Relaxed point defects in LiNa3Te4Ba4F4 (P-42m)

Each is one defect in a periodic cell, named by the atoms that it adds and removes. Nearby atoms may have rearranged, and its site needn't be the most stable one. Unless it was free, the lattice is the bulk crystal's, which may come from another functional.

K in place of one Ba atom (Ba15F16KLi4Na12Te16, charge -1), relaxed in r2SCAN+rVV10:
64
Lattice="-13.0445 0 0 0 -13.0445 0 -6.5223 -6.5223 9.96" pbc="T T T"
Li -13.041 -13.043 0.002
Na -9.776 -13.047 0.007
Na -3.263 -13.021 0.015
Na -13.045 -9.776 0.007
Na -9.779 -9.779 0.007
Na -6.516 -9.792 0.001
Na -3.271 -9.782 0.001
Na -9.791 -6.517 0.002
Li -0.002 -6.503 -0.001
Na -13.024 -3.263 0.014
Na -9.782 -3.269 0
Li -6.502 -0.002 0
Te -11.467 -11.468 1.893
Te -4.946 -11.457 1.943
Te -8.087 -8.089 1.889
Te -1.589 -8.084 1.878
Te -11.453 -4.943 1.939
Te -4.944 -4.937 1.881
Te -8.08 -1.588 1.882
Te -1.595 -1.588 1.885
Ba -4.889 -14.678 3.612
Ba -4.891 -8.145 3.615
Ba -14.678 -4.89 3.614
Ba -8.148 -4.889 3.615
Ba -11.411 -14.645 3.671
Ba -14.646 -11.411 3.671
Ba -8.18 -11.41 3.668
Ba -11.413 -8.176 3.667
F -13.121 -13.121 4.928
F -9.702 -13.116 4.93
F -13.118 -9.7 4.929
F -9.709 -9.706 4.931
F -6.507 -13.055 4.982
F -3.275 -13.055 4.979
F -6.506 -9.768 4.984
F -3.273 -9.766 4.98
F -13.054 -6.506 4.981
F -9.769 -6.506 4.986
F -6.52 -6.519 4.981
F -3.264 -6.516 4.98
F -13.057 -3.272 4.979
F -9.768 -3.271 4.981
F -6.518 -3.261 4.981
F -3.265 -3.264 4.977
Ba -14.668 -14.666 6.348
K -11.415 -11.413 6.272
Ba -4.885 -11.412 6.338
Ba -14.667 -8.157 6.348
Ba -8.162 -8.164 6.348
Ba -11.414 -4.883 6.336
Ba -4.89 -4.89 6.343
Ba -8.161 -14.665 6.351
Te -11.47 -14.645 8.03
Te -14.647 -11.471 8.029
Te -8.043 -11.472 8.05
Te -14.637 -17.988 8.057
Te -8.083 -17.981 8.06
Te -17.989 -14.633 8.055
Te -17.987 -8.084 8.057
Te -11.47 -8.046 8.057
Li -13.047 -13.049 9.9
Na -9.797 -13.032 9.895
Na -13.035 -9.795 9.894
Na -9.785 -9.788 9.887
